Relaxed structures from a DFT study of the reaction Si-C + H2 → Si-H + H-C of one molecule with one Si-C bond in hydrogenated amorphous silicon carbide (SiC:H) with 42% H (modelled as Si40C44H60)

They can include metastable forms, forms that only their symmetry keeps from distorting, and reference structures, such as a clean host or a free molecule. Many lattices were held, and may come from another functional. Learned potentials proposed many of the starting structures, and made any amorphous part.

A cell of the film with the gas or its products, at a minimum along the reaction's path (44 C, 62 H and 40 Si atoms), relaxed in r2SCAN+rVV10:
146
Lattice="11.4474 0.0899 0.2457 0.0923 10.924 -0.1013 0.2457 -0.1011 11.2469" pbc="T T T"
Si 3.053 0.93 0.246
C 1.908 2.441 0.157
C 3.384 5.406 0.411
H 2.817 9.439 0.364
H 6.27 9.35 0.359
C 2.157 10.318 0.405
Si 5.149 5.847 0.948
H 5.313 0.328 0.959
C 10.577 2.006 1.032
H 7.339 2.708 1.036
C 9.478 5.005 0.993
C 8.615 8.044 0.954
Si 10.469 8.627 0.971
H 10.485 5.399 1.191
H 4.866 7.266 1.226
H 2.828 5.514 1.357
H 11.286 7.453 1.39
Si 9.535 0.508 1.517
C 4.498 0.871 1.457
Si 0.729 2.442 1.679
H 4.896 1.827 1.799
H 5.412 3.647 1.805
H 9.024 4.814 1.978
Si 1.214 10.314 2.008
H 7.112 9.97 2.133
C 10.795 10.071 2.14
H 2.979 3.613 2.221
H 4.236 0.282 2.343
H 0.646 3.781 2.32
C 5.595 4.606 2.311
H 2.079 8.031 2.324
H 7.244 1.043 2.372
H 6.681 4.634 2.474
H 5.452 8.133 2.61
Si 7.727 8.729 2.637
H 3.167 3.042 2.655
C 8.246 1.112 2.809
H 6.438 6.706 2.768
C 1.292 1.097 2.865
H 8.476 2.179 2.909
C 2.156 8.956 2.912
H 3.214 9.252 2.889
H 2.342 1.27 3.131
C 6.268 7.696 3.189
H 10.747 7.879 3.534
H 8.608 6.166 3.616
H 0.745 1.155 3.809
H 3.393 5.194 3.768
Si 10.47 9.297 3.842
H 4.456 2.013 3.938
H 1.913 8.718 3.945
H 7.876 3.526 4.038
Si 4.722 4.546 3.969
H 10.588 4.369 4.109
H 0.8 6.839 4.072
C 8.663 9.37 4.181
Si 8.263 0.402 4.562
H 10.538 1.482 4.572
H 5.047 9.889 4.61
C 4.577 2.792 4.699
C 8.734 6.256 4.704
Si 5.557 7.361 4.899
C 0.406 6.508 5.032
H 4.141 7.83 4.971
C 7.702 3.502 5.12
Si 10.431 5.427 5.159
H 0.926 9.946 5.159
C 5.593 5.558 5.266
C 9.815 1.346 5.381
H 1.986 2.152 5.383
H 1.186 5.936 5.538
Si 8.416 7.953 5.457
C 11.348 9.659 5.523
Si 6.16 2.514 5.648
Si 7.405 5.263 5.584
H 2.678 5.147 5.734
C 6.725 0.713 5.76
Si 5.836 9.987 5.876
Si 3.198 2.721 6.032
Si 9.2 2.994 6.116
C 6.655 8.216 6.135
H 8.176 9.942 6.269
Si 11.343 7.996 6.443
C 3.058 4.505 6.53
Si 10.385 10.929 6.521
C 10.249 4.537 6.811
Si 4.814 4.978 6.898
C 9.567 7.72 6.967
C 8.724 10.378 7.089
H 0.839 2.731 7.294
C 5.749 3.361 7.328
H 4.29 8.868 7.322
H 2.447 4.643 7.422
C 4.805 9.83 7.41
Si 7.528 0.893 7.468
C 7.612 5.654 7.462
H 1.658 6.859 7.5
H 4.04 10.582 7.557
C 3.409 1.852 7.736
C 8.465 2.501 7.681
C 0.947 7.662 7.729
H 2.899 0.891 7.799
Si 9.364 6.024 7.782
Si 6.572 7.245 7.835
H 1.558 8.552 7.934
H 4.008 7.024 8.023
Si 7.301 3.927 8.146
Si 11.445 3.889 8.129
C 4.906 6.405 8.14
H 0.39 0.607 8.243
Si 8.869 8.954 8.196
H 2.751 2.514 8.324
H 0.839 4.931 8.319
C 10.801 0.374 8.381
Si 5.084 2.163 8.619
Si 9.675 1.811 8.89
Si 5.881 9.923 8.948
H 2.069 10.085 8.948
C 6.444 0.771 9.003
C 7.264 8.574 9.11
H 4.863 6.005 9.161
H 2.67 4.184 9.442
C 9.913 6.294 9.632
Si 11.569 7.364 9.631
Si 10.184 10.054 9.643
C 10.832 3.007 9.748
H 10.403 5.335 9.873
H 3.848 0.688 10.123
H 4.988 9.644 10.101
Si 7.948 1.131 10.25
H 6.612 6.34 10.197
H 1.085 6.43 10.155
Si 1.285 10.231 10.205
C 5.025 3.069 10.282
Si 6.776 3.919 10.368
Si 0.546 1.694 10.505
C 11.405 8.999 10.535
Si 3.298 3.732 10.71
H 5.217 2.261 10.999
C 6.906 5.683 11.029
H 3.257 6.132 11.035
Si 7.85 9.04 10.993
C 8.926 10.637 11.02
C 7.945 2.729 11.25
Si 8.764 6.24 11.316
Si 9.8 3.239 11.392

A cell of the film with the gas or its products, at a minimum along the reaction's path (44 C, 62 H and 40 Si atoms), relaxed in r2SCAN+rVV10:
146
Lattice="11.4474 0.0899 0.2457 0.0923 10.924 -0.1013 0.2457 -0.1011 11.2469" pbc="T T T"
C 1.941 2.54 0.21
Si 3.055 1.013 0.308
H 6.295 9.515 0.33
H 2.943 9.552 0.289
C 3.388 5.449 0.433
C 2.212 10.365 0.432
H 5.416 0.628 0.874
Si 5.149 5.911 0.933
C 8.602 8.125 0.942
H 7.338 2.757 1.018
C 9.386 5.082 0.983
Si 10.463 8.684 0.97
C 10.609 2.147 1.061
H 4.885 7.334 1.202
H 10.361 5.495 1.258
H 2.884 5.444 1.413
H 11.216 7.466 1.364
Si 9.632 0.594 1.546
C 4.549 0.967 1.456
H 0.494 4.439 1.527
Si 0.67 2.966 1.565
H 5.336 3.708 1.745
H 4.813 1.914 1.929
H 8.863 4.863 1.929
H 1.728 7.543 2.045
Si 1.352 10.065 2.046
H 7.093 10.031 2.158
C 10.88 10.115 2.158
H 4.399 0.228 2.251
C 5.574 4.642 2.278
H 7.318 1.075 2.351
H 6.662 4.609 2.428
H 3.152 8.522 2.418
H 5.48 8.152 2.588
C 2.072 8.419 2.599
Si 7.733 8.79 2.632
C 8.308 1.16 2.811
H 6.483 6.737 2.762
H 8.52 2.23 2.917
H 1.009 2.66 2.971
H 2.454 1.168 3.06
C 6.294 7.728 3.178
C 1.902 0.321 3.468
H 10.754 7.901 3.524
H 8.634 6.211 3.602
H 3.347 5.12 3.705
H 1.962 8.238 3.669
Si 10.499 9.323 3.844
H 4.422 2.038 3.933
Si 4.713 4.557 3.941
H 7.895 3.566 4.021
H 2.695 10.689 4.005
H 1.131 0.74 4.112
H 10.609 4.405 4.094
H 0.802 6.844 4.09
C 8.691 9.414 4.171
Si 8.313 0.445 4.557
H 10.617 1.527 4.568
H 5.095 9.93 4.579
C 4.583 2.814 4.688
C 8.748 6.293 4.692
Si 5.572 7.4 4.881
H 4.161 7.886 4.954
C 7.721 3.536 5.103
C 0.411 6.524 5.05
Si 10.438 5.456 5.154
C 5.589 5.591 5.233
H 0.977 9.883 5.157
C 9.877 1.386 5.369
H 1.973 2.25 5.385
Si 8.436 7.991 5.447
C 11.38 9.661 5.525
Si 6.176 2.544 5.627
Si 7.411 5.3 5.56
H 1.182 5.941 5.557
C 6.766 0.752 5.746
H 2.699 5.204 5.733
Si 5.872 10.029 5.852
Si 3.204 2.775 6.026
Si 9.227 3.029 6.102
C 6.675 8.253 6.119
H 8.227 9.986 6.259
C 3.077 4.559 6.528
Si 11.351 8.014 6.452
Si 10.348 0.044 6.617
C 10.259 4.574 6.807
Si 4.832 5.021 6.881
C 9.574 7.759 6.966
C 8.769 10.427 7.082
H 0.863 2.788 7.304
C 5.767 3.4 7.307
H 4.305 8.932 7.295
H 2.466 4.695 7.42
C 7.619 5.695 7.441
C 4.83 9.889 7.38
Si 7.56 0.934 7.458
H 1.685 6.92 7.52
H 4.073 10.651 7.515
C 3.42 1.901 7.73
C 8.489 2.543 7.666
C 0.958 7.712 7.739
H 2.908 0.94 7.797
Si 9.369 6.065 7.774
Si 6.591 7.294 7.822
H 1.549 8.618 7.933
H 4.026 7.081 7.968
Si 11.459 3.943 8.127
Si 7.318 3.966 8.126
C 4.92 6.46 8.113
Si 8.896 9.005 8.194
H 0.429 0.67 8.255
H 2.766 2.564 8.324
H 0.842 4.996 8.311
C 10.843 0.43 8.381
Si 5.102 2.211 8.603
Si 9.704 1.864 8.88
Si 5.896 9.978 8.928
C 6.469 0.82 8.991
H 2.09 10.16 8.984
H 4.845 6.07 9.137
C 7.283 8.638 9.1
H 2.68 4.245 9.443
C 9.909 6.356 9.626
Si 11.577 7.414 9.639
Si 10.222 10.113 9.639
C 10.848 3.066 9.754
H 10.394 5.399 9.886
H 4.986 9.705 10.07
H 3.813 0.782 10.165
Si 7.979 1.19 10.241
H 6.569 6.397 10.166
H 1.077 6.466 10.167
Si 1.315 10.283 10.248
C 5.041 3.124 10.261
Si 6.782 3.977 10.346
Si 0.569 1.762 10.546
C 11.431 9.052 10.547
Si 3.33 3.799 10.702
H 5.232 2.321 10.983
C 6.886 5.749 10.995
Si 7.874 9.142 10.987
C 8.992 10.721 11.023
H 3.184 6.191 11.139
C 7.943 2.786 11.234
Si 8.729 6.322 11.287
Si 9.783 3.321 11.378

A cell of the film after the reaction (44 C, 62 H and 40 Si atoms), relaxed in r2SCAN+rVV10:
146
Lattice="11.4474 0.0899 0.2457 0.0923 10.924 -0.1013 0.2457 -0.1011 11.2469" pbc="T T T"
C 1.939 2.541 0.21
Si 3.054 1.015 0.305
H 6.292 9.518 0.332
H 2.943 9.556 0.284
C 3.389 5.45 0.434
C 2.211 10.367 0.43
H 5.428 0.681 0.875
Si 5.15 5.907 0.936
C 8.6 8.127 0.942
H 7.339 2.76 1.019
C 9.392 5.084 0.98
Si 10.46 8.686 0.971
C 10.608 2.147 1.061
H 10.371 5.497 1.24
H 4.885 7.328 1.212
H 2.88 5.452 1.411
H 11.21 7.466 1.365
Si 9.631 0.594 1.547
C 4.546 0.977 1.456
H 0.498 4.434 1.541
Si 0.669 2.96 1.568
H 5.354 3.702 1.749
H 8.883 4.868 1.934
H 4.774 1.92 1.955
H 1.717 7.537 2.022
Si 1.354 10.059 2.044
H 4.412 0.215 2.232
H 7.094 10.033 2.159
C 10.88 10.116 2.16
C 5.58 4.639 2.281
H 7.319 1.078 2.353
H 6.668 4.618 2.434
H 3.149 8.504 2.394
H 5.48 8.154 2.59
C 2.07 8.406 2.583
Si 7.733 8.791 2.633
C 8.309 1.161 2.812
H 6.483 6.74 2.763
H 8.523 2.23 2.92
H 1.008 2.638 2.97
H 2.456 1.161 3.059
C 6.294 7.73 3.179
C 1.914 0.308 3.466
H 10.754 7.901 3.524
H 8.633 6.213 3.603
H 3.349 5.12 3.702
H 1.967 8.213 3.652
Si 10.499 9.323 3.845
H 4.424 2.036 3.936
Si 4.714 4.556 3.94
H 7.894 3.566 4.021
H 2.719 10.674 3.99
H 1.149 0.717 4.124
H 10.61 4.407 4.095
H 0.802 6.846 4.094
C 8.691 9.414 4.173
Si 8.313 0.445 4.558
H 10.618 1.526 4.57
H 5.095 9.931 4.58
C 4.583 2.814 4.689
C 8.747 6.294 4.693
Si 5.571 7.4 4.882
H 4.159 7.886 4.953
C 7.721 3.536 5.103
C 0.41 6.524 5.054
Si 10.437 5.457 5.155
C 5.588 5.591 5.233
H 0.976 9.881 5.159
C 9.877 1.386 5.37
H 1.972 2.249 5.385
Si 8.435 7.991 5.448
C 11.379 9.661 5.526
Si 6.176 2.544 5.628
Si 7.41 5.3 5.56
H 1.181 5.942 5.562
C 6.766 0.752 5.746
H 2.7 5.2 5.726
Si 5.872 10.029 5.853
Si 3.203 2.774 6.025
Si 9.226 3.03 6.102
C 6.674 8.254 6.12
H 8.225 9.986 6.26
C 3.075 4.559 6.524
Si 11.35 8.015 6.454
Si 10.347 0.043 6.618
C 10.258 4.574 6.807
Si 4.831 5.021 6.88
C 9.572 7.76 6.967
C 8.768 10.428 7.082
H 0.862 2.789 7.304
C 5.766 3.4 7.307
H 4.304 8.933 7.297
H 2.461 4.698 7.413
C 7.618 5.695 7.441
C 4.829 9.89 7.381
Si 7.559 0.935 7.458
H 1.684 6.922 7.522
H 4.073 10.653 7.515
C 3.419 1.901 7.73
C 8.488 2.543 7.667
C 0.957 7.713 7.741
H 2.906 0.941 7.798
Si 9.368 6.066 7.774
Si 6.589 7.294 7.823
H 1.547 8.62 7.936
H 4.024 7.079 7.974
Si 11.458 3.943 8.127
Si 7.317 3.967 8.126
C 4.918 6.459 8.114
Si 8.893 9.005 8.195
H 0.427 0.67 8.255
H 2.765 2.566 8.323
H 0.841 4.997 8.311
C 10.842 0.43 8.382
Si 5.101 2.212 8.603
Si 9.703 1.864 8.88
Si 5.894 9.979 8.929
C 6.468 0.821 8.992
H 2.088 10.16 8.983
H 4.848 6.066 9.137
C 7.28 8.639 9.101
H 2.676 4.246 9.443
C 9.908 6.358 9.626
Si 11.576 7.416 9.64
Si 10.22 10.113 9.64
C 10.847 3.067 9.753
H 10.393 5.4 9.886
H 4.985 9.706 10.071
H 3.812 0.784 10.164
Si 7.978 1.191 10.241
H 6.568 6.4 10.17
H 1.074 6.468 10.171
Si 1.313 10.285 10.247
C 5.039 3.127 10.26
Si 6.781 3.978 10.346
Si 0.567 1.764 10.545
C 11.43 9.054 10.548
Si 3.328 3.801 10.702
H 5.23 2.324 10.983
C 6.886 5.749 10.996
Si 7.871 9.143 10.988
C 8.99 10.721 11.024
H 3.193 6.193 11.134
C 7.943 2.788 11.234
Si 8.728 6.323 11.288
Si 9.782 3.322 11.377

A cell of the film with the gas or its products, at a minimum along the reaction's path (44 C, 62 H and 40 Si atoms), relaxed in r2SCAN+rVV10:
146
Lattice="11.5108 0.0147 0.3365 0.017 11.3964 0.351 0.337 0.3487 11.2962" pbc="T T T"
C 2.824 0.756 0.268
H 0.628 6.44 0.262
H 7.365 1.198 0.351
Si 1.057 1.43 0.426
H 10.151 3.78 0.43
H 6.579 8.015 0.516
C 4.126 3.7 0.576
H 8.88 6.152 0.597
H 3.193 4.261 0.698
C 7.973 0.452 0.911
C 11.093 0.29 0.994
Si 10.299 8.038 0.954
H 5.303 10.116 1.088
Si 9.547 1.442 1.222
H 6.862 5.34 1.412
C 9.387 6.531 1.495
H 4.55 3.507 1.567
Si 1.636 8.888 1.688
H 10.138 5.769 1.757
C 0.992 2.491 1.98
H 1.728 3.307 2.013
C 5.205 10.477 2.119
H 1.864 5.678 2.193
Si 3.528 11.401 2.24
Si 6.679 0.124 2.278
H 4.662 6.657 2.259
H 11.517 2.967 2.449
H 6.659 8.425 2.363
C 11.185 8.872 2.425
H 6.162 1.516 2.485
H 7.718 4.237 2.472
C 7.119 5.158 2.465
H 9.584 1.952 2.624
Si 2.27 7.02 2.692
H 8.244 8.96 2.774
Si 8.243 6.608 2.928
C 2.717 9.839 2.91
Si 10.977 10.651 2.857
H 6.189 4.958 2.991
H 3.721 2.235 3.074
C 4.14 7.166 3.085
C 7.434 8.289 3.124
Si 4.384 9.083 3.193
C 3.303 1.239 3.263
H 9.596 10.827 3.358
Si 1.452 1.44 3.529
H 11.356 4.93 3.801
C 0.596 11.139 4.006
H 3.792 0.849 4.164
C 1.191 7.696 4.173
Si 10.833 8.06 4.197
H 4.068 4.769 4.274
H 1.843 5.042 4.284
C 9.339 6.612 4.449
C 7.248 10.985 4.355
Si 1.764 9.663 4.48
H 8.284 11.295 4.496
H 0.578 3.391 4.623
H 6.623 0.207 4.683
H 8.505 3.679 4.742
Si 4.472 6.159 4.673
Si 6.882 9.174 4.715
H 6.426 4.759 4.907
Si 10.415 5.21 4.926
C 5.034 9.221 4.932
C 1.185 2.582 5.041
H 9.967 2.728 5.006
H 9.745 0.399 5.069
H 2.176 3.04 5.18
Si 1.556 6.177 5.186
C 9.446 3.643 5.306
C 6.232 5.739 5.359
H 4.769 8.254 5.388
H 4.883 2.972 5.732
H 4.481 0.3 5.793
Si 7.937 6.546 5.8
C 10.552 9.13 5.764
Si 10.969 11.008 5.752
H 5.301 2.506 6.139
C 3.157 6.572 6.054
C 7.528 8.287 6.269
Si 4.361 10.23 6.343
H 5.925 5.469 6.383
C 11.446 5.893 6.392
C 2.48 9.78 6.38
H 8.227 11.444 6.516
Si 0.556 2.103 6.76
H 3.386 5.834 6.84
Si 9.036 9.118 6.891
C 11.51 0.316 7.049
Si 11.359 7.755 6.98
Si 2.288 8.008 6.998
Si 9.135 3.745 7.138
C 8.393 5.498 7.378
C 8.44 10.868 7.42
H 5.355 7.11 7.514
H 8.094 2.786 7.613
H 1.68 4.582 7.722
H 7.385 5.205 7.725
Si 6.346 8.191 7.726
Si 1.5 10.753 7.84
H 3.762 0.39 7.901
H 6.35 1.015 7.938
Si 11.736 4.901 7.939
C 5.459 9.824 7.857
C 10.769 3.31 7.995
C 9.971 8.045 8.221
H 4.426 3.078 8.414
Si 6.851 11.004 8.418
Si 9.946 11.365 8.406
C 2.818 0.29 8.455
Si 2.146 2.045 8.559
Si 8.84 6.685 8.766
C 2.691 7.757 8.806
H 4.823 9.796 8.752
H 2.53 6.684 8.994
H 3.759 7.936 8.98
C 3.596 3.096 9.134
H 11.453 5.746 9.124
H 3.289 4.145 9.254
C 7.29 7.616 9.277
Si 10.386 9.399 9.432
C 0.621 10.026 9.395
C 9.902 0.851 9.663
Si 10.65 2.576 9.755
H 6.604 6.896 9.755
C 0.886 2.002 9.907
H 9.317 5.916 9.95
Si 1.665 8.668 10.083
C 7.214 10.62 10.194
H 4.771 10.964 10.432
H 11.463 6.956 10.476
H 5.598 1.91 10.644
Si 7.676 8.862 10.633
Si 3.326 11.164 10.582
Si 4.237 2.505 10.834
H 6.36 10.994 10.759
Si 11.568 11.671 10.758
C 0.48 7.527 10.905
Si 8.765 11.191 11.041
C 9.472 9.367 11.095
H 8.868 3.633 11.205
C 9.907 3.292 11.319
H 5.166 4.699 11.335
C 2.741 9.53 11.295
H 3.674 8.957 11.464

A cell of the film after the reaction (44 C, 62 H and 40 Si atoms), relaxed in r2SCAN+rVV10:
146
Lattice="11.5108 0.0147 0.3365 0.017 11.3964 0.351 0.337 0.3487 11.2962" pbc="T T T"
C 2.911 0.812 0.244
C 3.624 3.983 0.33
H 0.71 6.461 0.347
H 7.436 1.131 0.45
Si 1.135 1.406 0.499
H 10.193 3.767 0.519
H 6.624 8 0.597
H 8.945 6.124 0.659
C 8.085 0.388 0.967
Si 10.348 8.019 1.018
C 11.168 0.274 1.051
H 5.492 10.063 1.167
Si 9.62 1.417 1.287
H 3.855 4.034 1.395
H 6.942 5.248 1.45
C 9.436 6.509 1.562
Si 1.706 9.016 1.748
H 10.191 5.754 1.835
Si 3.716 0.15 1.852
H 4.976 2.216 2.118
C 1.103 2.385 2.124
H 1.796 3.232 2.178
H 1.883 5.807 2.197
C 5.333 10.495 2.161
H 0.104 2.828 2.261
H 4.667 6.76 2.291
C 7.159 5.097 2.517
H 6.58 8.278 2.467
C 11.215 8.872 2.479
H 7.738 4.165 2.578
H 6.604 1.473 2.663
C 4.22 1.738 2.749
H 9.646 1.909 2.698
Si 2.297 7.125 2.744
Si 6.886 11.447 2.72
H 8.157 8.906 2.77
H 3.43 2.466 2.9
Si 10.961 10.632 2.903
H 6.207 4.933 3.017
Si 8.269 6.561 2.983
C 2.787 10.032 2.982
C 4.159 7.256 3.135
C 7.402 8.208 3.184
Si 4.426 9.176 3.253
H 9.565 10.816 3.332
H 4.686 1.544 3.72
Si 1.312 1.361 3.758
H 11.33 4.9 3.852
C 0.503 11.083 4.081
H 2.662 0.965 4.191
C 1.226 7.75 4.231
H 4.075 4.828 4.252
H 1.836 5.085 4.285
Si 10.854 8.066 4.254
C 7.359 10.869 4.444
C 9.347 6.6 4.512
Si 1.792 9.728 4.538
H 8.396 11.143 4.623
H 0.309 3.38 4.696
Si 4.485 6.199 4.7
Si 6.9 9.102 4.792
H 8.438 3.742 4.863
H 6.4 4.75 4.952
Si 10.41 5.197 4.991
C 5.057 9.244 4.998
C 0.984 2.637 5.112
H 9.857 2.719 5.05
H 6.753 11.521 5.092
H 9.716 0.381 5.157
H 1.963 3.139 5.16
Si 1.57 6.202 5.22
C 9.399 3.652 5.388
C 6.23 5.733 5.406
H 4.727 8.286 5.431
H 4.491 0.341 5.79
C 10.529 9.093 5.838
Si 10.918 10.958 5.837
Si 7.942 6.519 5.868
C 3.17 6.584 6.092
H 5.905 5.475 6.429
C 11.465 5.888 6.436
C 7.524 8.245 6.353
C 2.499 9.8 6.43
Si 4.384 10.269 6.391
H 8.231 11.412 6.603
Si 0.497 2.103 6.838
H 3.408 5.841 6.871
Si 11.362 7.742 7.041
Si 2.302 8.022 7.045
Si 9.028 9.082 6.971
C 11.505 0.298 7.105
Si 9.118 3.737 7.226
C 8.385 5.487 7.454
C 8.452 10.837 7.504
H 5.341 7.107 7.603
H 8.086 2.772 7.704
Si 0.237 4.881 7.652
H 1.686 4.555 7.77
H 7.372 5.205 7.8
Si 6.34 8.184 7.802
H 3.752 0.417 7.897
C 5.471 9.836 7.914
Si 1.51 10.752 7.885
H 6.385 1.01 8.028
C 10.753 3.318 8.085
H 4.484 2.778 8.301
C 9.985 8.022 8.295
C 2.824 0.301 8.473
Si 6.869 10.995 8.502
Si 9.963 11.342 8.479
Si 2.143 2.049 8.576
Si 8.842 6.671 8.839
H 4.821 9.81 8.8
H 3.531 4.128 8.945
C 2.721 7.773 8.855
C 3.679 3.043 8.999
H 2.561 6.7 9.046
H 3.792 7.946 9.014
H 11.483 5.756 9.169
C 7.296 7.612 9.351
Si 10.419 9.376 9.499
C 0.653 10.022 9.45
C 9.949 0.843 9.725
Si 10.674 2.579 9.838
H 6.614 6.894 9.838
C 0.927 2.024 9.977
H 9.315 5.895 10.02
Si 1.719 8.689 10.149
C 7.255 10.61 10.273
H 4.832 11.022 10.412
H 11.559 6.946 10.546
Si 3.388 11.211 10.585
Si 7.708 8.848 10.708
H 5.639 2.294 10.843
Si 4.187 2.659 10.795
Si 11.618 11.673 10.812
H 6.425 11.003 10.859
C 0.55 7.533 10.982
H 4.629 5.031 11.103
Si 8.833 11.157 11.092
C 9.514 9.334 11.157
H 8.903 3.612 11.318
C 2.802 9.59 11.337
C 9.946 3.279 11.411
H 2.938 4.7 11.475
H 3.734 9.019 11.521
